Relaxed structures from a DFT study of interstitial H next to interstitial O in Si3N4 (P63/m)

They can include metastable forms and reference structures, such as a clean host or a free molecule. Learned potentials proposed many of the starting structures, and made any amorphous part.

A periodic cell (HN96OSi72, charge +1), relaxed in HSE06:
170
Lattice="0 -13.1593 0 11.3963 -6.5797 0 -3.7988 6.5797 11.6104" pbc="T T T"
H 0.106 -0.534 0.021
N 8.617 -15.335 0.727
Si 5.406 -14.678 0.722
Si 2.476 -14.307 0.733
Si 10.016 -14.318 0.73
N 5.2 -12.958 0.724
N 1.353 -11.212 0.721
N 8.987 -11.159 0.718
Si -0.226 -10.482 0.725
Si 7.38 -10.503 0.725
N 0.001 -8.773 0.728
N 4.819 -8.759 0.728
N 7.594 -8.783 0.706
Si 1.593 -8.109 0.73
Si 6.203 -7.726 0.725
N 1.413 -6.383 0.731
N 8.934 -6.362 0.748
N 5.164 -4.624 0.726
Si 3.59 -3.915 0.731
N 1.038 -2.165 0.725
N 3.819 -2.204 0.727
Si 9.123 -8.06 0.814
N 10.37 -17.569 2.177
Si 7.808 -15.825 2.179
N 6.229 -15.121 2.176
N 2.394 -13.364 2.178
N 9.986 -13.358 2.173
Si 5.172 -12.008 2.175
Si 2.203 -11.637 2.177
Si 9.81 -11.637 2.179
N 3.795 -10.967 2.171
N 6.58 -10.991 2.175
Si 4.01 -9.254 2.181
N 2.426 -8.555 2.18
N 10.034 -8.531 2.186
N 6.188 -6.787 2.178
Si 1.383 -5.431 2.181
Si 8.956 -5.409 2.197
Si 6 -5.061 2.181
N 0.004 -4.384 2.167
N 2.775 -4.401 2.179
N 7.584 -4.376 2.188
Si 0.221 -2.678 2.188
N 8.62 -15.33 3.626
Si 5.389 -14.676 3.622
Si 10.019 -14.308 3.628
N 5.202 -12.954 3.624
N 1.367 -11.194 3.627
N 8.975 -11.182 3.625
Si -0.216 -10.486 3.63
Si 7.386 -10.487 3.628
N -0.002 -8.772 3.626
N 4.82 -8.756 3.629
N 7.601 -8.771 3.619
Si 1.59 -8.101 3.63
Si 6.216 -7.732 3.631
N 1.407 -6.376 3.629
N 9 -6.372 3.637
N 5.166 -4.613 3.631
Si 3.585 -3.906 3.632
N 1.02 -2.169 3.631
N 3.799 -2.192 3.629
Si 2.424 -1.15 3.634
Si 9.188 -8.092 3.653
Si 5.174 -12.002 5.072
Si 2.206 -11.638 5.08
N 3.796 -10.964 5.075
N 6.579 -10.985 5.076
Si 4.009 -9.251 5.08
N 2.425 -8.549 5.08
N -1.408 -6.78 5.078
N 6.191 -6.782 5.08
Si 1.378 -5.427 5.081
Si 8.974 -5.424 5.089
Si -1.591 -5.057 5.081
Si 6.006 -5.059 5.08
N 0 -4.385 5.076
N 2.778 -4.402 5.083
N 7.596 -4.385 5.085
Si 0.216 -2.673 5.086
Si 7.813 -2.672 5.073
N -1.368 -1.968 5.089
N 6.229 -1.967 5.07
N 2.392 -0.203 5.082
N -1.023 2.175 5.081
N 8.619 -15.332 6.525
N 5.202 -12.951 6.524
N 1.367 -11.193 6.53
N 8.968 -11.189 6.531
Si -0.214 -10.486 6.53
Si 7.383 -10.487 6.531
N -0.001 -8.772 6.533
N 4.818 -8.751 6.529
N 7.597 -8.773 6.532
Si 1.589 -8.098 6.53
Si 9.188 -8.102 6.539
Si -1.376 -7.729 6.527
Si 6.218 -7.731 6.531
N 1.405 -6.374 6.531
N 9.004 -6.378 6.536
N 5.173 -4.606 6.534
Si 3.588 -3.906 6.531
N 1.024 -2.176 6.534
N 3.805 -2.19 6.542
Si 5.393 -1.513 6.509
Si 2.421 -1.151 6.533
Si 5.159 -11.988 7.965
N 3.785 -10.956 7.973
N 6.573 -10.989 7.982
Si 4.007 -9.245 7.977
N 2.427 -8.542 7.98
N -1.413 -6.783 7.983
N 6.185 -6.782 7.986
Si 1.376 -5.429 7.981
Si -1.595 -5.058 7.983
Si 6.011 -5.061 7.979
N -0.002 -4.388 7.984
N 2.783 -4.408 7.985
N 7.6 -4.391 7.987
Si 0.215 -2.676 7.983
Si 7.826 -2.684 7.969
N -1.369 -1.974 7.986
N 6.241 -1.956 7.972
N 2.391 -0.207 7.986
Si -2.415 1.147 7.984
Si 2.2 1.52 7.982
N -1.02 2.172 7.982
Si 5.342 -1.475 9.345
Si 7.375 -10.488 9.435
N 0.013 -8.774 9.437
N 4.817 -8.755 9.429
N 7.597 -8.776 9.433
Si 1.601 -8.098 9.432
Si -1.353 -7.729 9.427
Si 6.217 -7.741 9.429
N 1.404 -6.376 9.432
N -2.434 -4.614 9.437
N 5.19 -4.583 9.441
Si 3.585 -3.921 9.434
N 1.027 -2.181 9.436
Si -2.208 -1.532 9.435
Si 2.413 -1.147 9.438
N -2.387 0.195 9.434
N 5.133 0.219 9.414
N 1.363 1.962 9.436
Si -0.214 2.675 9.431
N -2.727 4.352 9.417
N 3.809 -2.201 9.46
O 7.13 -0.498 10.844
Si 5.163 -12 10.885
N 3.788 -10.963 10.886
N 6.548 -10.959 10.886
Si 4.015 -9.253 10.883
N 2.436 -8.543 10.882
N -1.391 -6.787 10.888
N 6.18 -6.796 10.885
Si 1.373 -5.433 10.883
Si -1.589 -5.055 10.882
Si 5.993 -5.09 10.885
N 0 -4.387 10.886
N 2.784 -4.419 10.884
N 7.589 -4.419 10.89
Si 0.213 -2.675 10.886
N -1.372 -1.975 10.888
N 6.372 -1.736 10.893
N 2.387 -0.205 10.886
Si -2.406 1.121 10.887
Si 2.203 1.52 10.884
N -1.042 2.192 10.888
Si -3.443 3.805 10.868

A periodic cell (HN96OSi72, charge +1), relaxed in DD-r2SCAN (24.8% exact exchange):
170
Lattice="0 -13.1054 0 11.3496 -6.5527 0 -3.7832 6.5527 11.5686" pbc="T T T"
H 0.076 -0.497 0.038
N 8.579 -15.272 0.724
Si 5.382 -14.615 0.72
Si 9.973 -14.261 0.727
N 5.179 -12.902 0.721
N 1.347 -11.169 0.718
N 8.952 -11.113 0.716
Si 7.352 -10.46 0.722
Si -0.223 -10.438 0.722
N 0 -8.736 0.725
N 4.797 -8.724 0.725
N 7.563 -8.746 0.703
Si 1.585 -8.072 0.728
Si 6.174 -7.696 0.722
N 1.406 -6.354 0.728
N 8.902 -6.332 0.744
N 5.145 -4.605 0.723
Si 3.578 -3.899 0.728
N 1.034 -2.162 0.724
N 3.803 -2.195 0.724
Si 2.462 -1.147 0.73
Si 9.084 -8.023 0.811
N 10.329 -17.495 2.169
Si 7.773 -15.759 2.171
N 6.201 -15.058 2.168
N 2.383 -13.312 2.169
N 9.945 -13.305 2.165
Si 5.153 -11.957 2.167
Si 2.195 -11.593 2.169
Si 9.77 -11.591 2.171
N 3.778 -10.922 2.163
N 6.555 -10.944 2.167
Si 3.99 -9.216 2.173
N 2.413 -8.518 2.172
N 9.991 -8.494 2.177
N 6.164 -6.761 2.17
Si 1.379 -5.407 2.174
Si 8.922 -5.384 2.189
Si 5.976 -5.043 2.173
N 0.004 -4.366 2.16
N 2.766 -4.382 2.171
N 7.553 -4.357 2.18
Si 0.219 -2.667 2.18
N 8.582 -15.268 3.613
Si 5.366 -14.613 3.609
Si 9.975 -14.251 3.615
N 5.181 -12.898 3.611
N 1.363 -11.149 3.613
N 8.94 -11.136 3.612
Si -0.213 -10.443 3.616
Si 7.359 -10.444 3.615
N -0.002 -8.736 3.613
N 4.798 -8.721 3.615
N 7.57 -8.734 3.606
Si 1.582 -8.065 3.617
Si 9.15 -8.056 3.64
Si 6.189 -7.702 3.618
N 1.401 -6.347 3.616
N 8.963 -6.343 3.623
N 5.147 -4.595 3.617
Si 3.573 -3.89 3.619
N 1.013 -2.162 3.618
N 3.784 -2.183 3.616
Si 2.412 -1.148 3.621
Si 5.155 -11.951 5.053
Si 2.197 -11.592 5.061
N 3.78 -10.919 5.057
N 6.553 -10.938 5.058
Si 3.99 -9.212 5.061
N 2.413 -8.512 5.061
N -1.402 -6.754 5.06
N 6.166 -6.757 5.062
Si 1.374 -5.402 5.063
Si 8.939 -5.4 5.07
Si -1.583 -5.038 5.062
Si 5.982 -5.041 5.062
N 0 -4.367 5.058
N 2.768 -4.383 5.064
N 7.565 -4.366 5.066
Si 0.212 -2.662 5.067
Si 7.778 -2.66 5.055
N -1.365 -1.959 5.07
N 6.201 -1.957 5.052
N 2.382 -0.204 5.064
N -1.017 2.168 5.062
N 8.581 -15.27 6.501
N 5.18 -12.895 6.5
N 1.363 -11.148 6.507
N 8.933 -11.144 6.508
Si -0.21 -10.443 6.507
Si 7.355 -10.444 6.507
N -0.001 -8.735 6.509
N 4.796 -8.716 6.505
N 7.565 -8.736 6.508
Si 1.582 -8.062 6.506
Si 9.149 -8.066 6.516
Si -1.373 -7.7 6.504
Si 6.19 -7.701 6.507
N 1.399 -6.345 6.507
N 8.967 -6.349 6.512
N 5.154 -4.588 6.51
Si 3.576 -3.89 6.508
N 1.018 -2.168 6.511
N 3.789 -2.181 6.518
Si 5.37 -1.503 6.486
Si 2.409 -1.148 6.509
Si 5.139 -11.936 7.936
N 3.769 -10.91 7.944
Si 3.987 -9.206 7.949
Si 7.791 -2.672 7.941
N 6.213 -1.945 7.945
N 6.547 -10.943 7.953
N 2.414 -8.505 7.951
N -1.408 -6.758 7.954
N 6.16 -6.756 7.957
Si 1.372 -5.404 7.952
Si -1.588 -5.04 7.954
Si 5.987 -5.042 7.95
N -0.003 -4.37 7.956
N 2.773 -4.388 7.956
N 7.568 -4.372 7.958
Si 0.21 -2.664 7.954
N -1.366 -1.964 7.957
N 2.381 -0.208 7.957
Si -2.404 1.145 7.954
Si 2.192 1.512 7.953
N -1.014 2.164 7.953
Si 5.318 -1.465 9.311
Si 7.347 -10.446 9.401
N 0.012 -8.738 9.402
N 4.794 -8.72 9.396
N 7.565 -8.739 9.399
Si 1.592 -8.061 9.398
Si -1.351 -7.7 9.393
Si 6.189 -7.711 9.395
N 1.398 -6.347 9.398
N -2.423 -4.597 9.403
N 5.17 -4.564 9.407
Si 3.573 -3.905 9.4
N 1.02 -2.173 9.402
N 3.794 -2.191 9.425
Si -2.2 -1.522 9.401
Si 2.4 -1.144 9.404
N -2.378 0.197 9.4
N 5.111 0.222 9.38
N 1.359 1.953 9.402
Si -0.211 2.663 9.396
N -2.719 4.333 9.384
Si 5.141 -11.946 10.844
N 3.771 -10.916 10.847
N 6.523 -10.913 10.847
Si 3.995 -9.212 10.844
N 2.423 -8.506 10.843
N -1.385 -6.762 10.849
N 6.155 -6.769 10.845
Si 1.369 -5.408 10.844
Si 5.971 -5.069 10.846
Si -1.582 -5.039 10.842
N -0.001 -4.369 10.847
N 2.774 -4.398 10.845
Si 0.209 -2.663 10.847
N -1.369 -1.965 10.848
O 7.107 -0.493 10.801
N 2.377 -0.206 10.847
Si -2.395 1.12 10.848
Si 2.194 1.512 10.845
N -1.034 2.183 10.849
Si -3.433 3.793 10.831
N 7.558 -4.398 10.85
N 6.343 -1.728 10.854

A periodic cell (HN96OSi72, charge +1), relaxed in r2SCAN:
170
Lattice="0 -13.173 0 11.4081 -6.5865 0 -3.8027 6.5865 11.6245" pbc="T T T"
H 0.084 -0.507 0.043
N 8.623 -15.35 0.728
Si 5.41 -14.69 0.723
Si 10.024 -14.334 0.73
N 5.206 -12.968 0.725
N 1.354 -11.227 0.721
N 8.998 -11.17 0.719
Si -0.225 -10.493 0.725
Si 7.39 -10.514 0.726
N 0 -8.781 0.729
N 4.821 -8.768 0.728
N 7.601 -8.791 0.708
Si 1.593 -8.114 0.731
Si 6.205 -7.735 0.726
N 1.415 -6.387 0.732
N 8.945 -6.366 0.749
N 5.172 -4.629 0.727
Si 3.597 -3.919 0.732
N 1.04 -2.173 0.727
N 3.823 -2.206 0.728
Si 2.475 -1.152 0.734
Si 9.13 -8.065 0.816
N 10.382 -17.586 2.18
Si 7.813 -15.84 2.181
N 6.233 -15.135 2.178
N 2.395 -13.38 2.18
N 9.995 -13.373 2.176
Si 5.179 -12.018 2.177
Si 2.206 -11.652 2.18
Si 9.821 -11.651 2.182
N 3.798 -10.979 2.174
N 6.589 -11.001 2.177
Si 4.011 -9.263 2.183
N 2.426 -8.562 2.182
N 10.043 -8.537 2.189
N 6.193 -6.795 2.181
Si 1.386 -5.435 2.184
Si 8.967 -5.412 2.199
Si 6.007 -5.068 2.183
N 0.004 -4.388 2.171
N 2.781 -4.405 2.181
N 7.591 -4.38 2.19
Si 0.22 -2.68 2.191
N 8.626 -15.346 3.63
Si 5.394 -14.688 3.627
Si 10.026 -14.325 3.632
N 5.208 -12.965 3.628
N 1.369 -11.207 3.631
N 8.985 -11.194 3.63
Si -0.214 -10.498 3.634
Si 7.397 -10.498 3.633
N -0.002 -8.781 3.63
N 4.822 -8.765 3.633
N 7.609 -8.779 3.624
Si 1.59 -8.107 3.635
Si 6.22 -7.741 3.636
N 1.409 -6.38 3.634
N 9.009 -6.376 3.641
N 5.173 -4.619 3.635
Si 3.592 -3.911 3.637
N 1.019 -2.172 3.635
N 3.803 -2.194 3.633
Si 2.424 -1.153 3.638
Si 9.197 -8.097 3.658
Si 5.181 -12.012 5.078
Si 2.208 -11.652 5.086
N 3.8 -10.975 5.081
N 6.587 -10.995 5.082
Si 4.01 -9.259 5.086
N 2.426 -8.556 5.086
N -1.41 -6.788 5.084
N 6.196 -6.791 5.087
Si 1.381 -5.43 5.087
Si 8.985 -5.427 5.095
Si -1.592 -5.064 5.087
Si 6.013 -5.067 5.086
N 0 -4.389 5.083
N 2.782 -4.406 5.089
N 7.604 -4.389 5.09
Si 0.213 -2.675 5.092
Si 7.818 -2.674 5.08
N -1.372 -1.968 5.095
N 6.233 -1.967 5.076
N 2.394 -0.205 5.088
N -1.022 2.179 5.087
N 8.625 -15.348 6.533
N 5.207 -12.962 6.531
N 1.37 -11.205 6.538
N 8.978 -11.201 6.539
Si -0.211 -10.497 6.538
Si 7.393 -10.499 6.538
N -0.001 -8.78 6.54
N 4.821 -8.76 6.537
N 7.604 -8.781 6.54
Si 1.59 -8.103 6.538
Si 9.196 -8.107 6.547
Si -1.38 -7.739 6.535
Si 6.222 -7.741 6.539
N 1.407 -6.378 6.539
N 9.014 -6.383 6.543
N 5.18 -4.611 6.542
Si 3.594 -3.911 6.539
N 1.023 -2.179 6.542
N 3.808 -2.192 6.549
Si 5.397 -1.511 6.517
Si 2.421 -1.154 6.54
Si 5.166 -11.998 7.974
N 3.789 -10.966 7.983
N 6.581 -11 7.991
Si 4.008 -9.253 7.987
N 2.427 -8.549 7.989
N -1.415 -6.792 7.992
N 6.191 -6.79 7.995
Si 1.379 -5.432 7.991
Si -1.597 -5.066 7.993
Si 6.018 -5.068 7.988
N -0.003 -4.392 7.994
N 2.787 -4.412 7.995
N 7.607 -4.395 7.996
Si 0.211 -2.678 7.993
Si 7.831 -2.686 7.979
N -1.373 -1.974 7.996
N 6.246 -1.955 7.982
N 2.392 -0.208 7.995
Si -2.416 1.151 7.993
Si 2.203 1.52 7.991
N -1.018 2.174 7.992
Si 7.385 -10.499 9.446
N 0.013 -8.783 9.448
N 4.819 -8.764 9.441
N 7.604 -8.784 9.444
Si 1.601 -8.103 9.443
Si -1.357 -7.74 9.438
Si 6.221 -7.75 9.44
N 1.406 -6.38 9.444
N -2.436 -4.621 9.449
Si 3.591 -3.925 9.445
N 1.025 -2.183 9.447
Si -2.212 -1.53 9.446
Si 5.345 -1.473 9.355
Si 2.412 -1.149 9.449
N -2.389 0.197 9.446
N 5.137 0.222 9.425
N 1.366 1.963 9.447
Si -0.211 2.677 9.442
N -2.731 4.354 9.428
N 5.197 -4.587 9.452
N 3.812 -2.202 9.47
Si 5.167 -12.009 10.897
N 3.791 -10.973 10.899
N 6.556 -10.969 10.899
Si 4.016 -9.26 10.896
N 2.436 -8.55 10.895
N -1.39 -6.796 10.901
N 6.186 -6.803 10.898
Si 1.376 -5.436 10.896
Si -1.59 -5.064 10.895
Si 6.002 -5.095 10.898
N -0.001 -4.391 10.899
N 2.788 -4.421 10.897
N 7.599 -4.422 10.902
Si 0.209 -2.677 10.899
N -1.376 -1.976 10.901
N 6.372 -1.746 10.906
O 7.15 -0.484 10.851
N 2.388 -0.206 10.9
Si -2.406 1.124 10.9
Si 2.205 1.52 10.898
N -1.038 2.193 10.901
Si -3.45 3.812 10.882
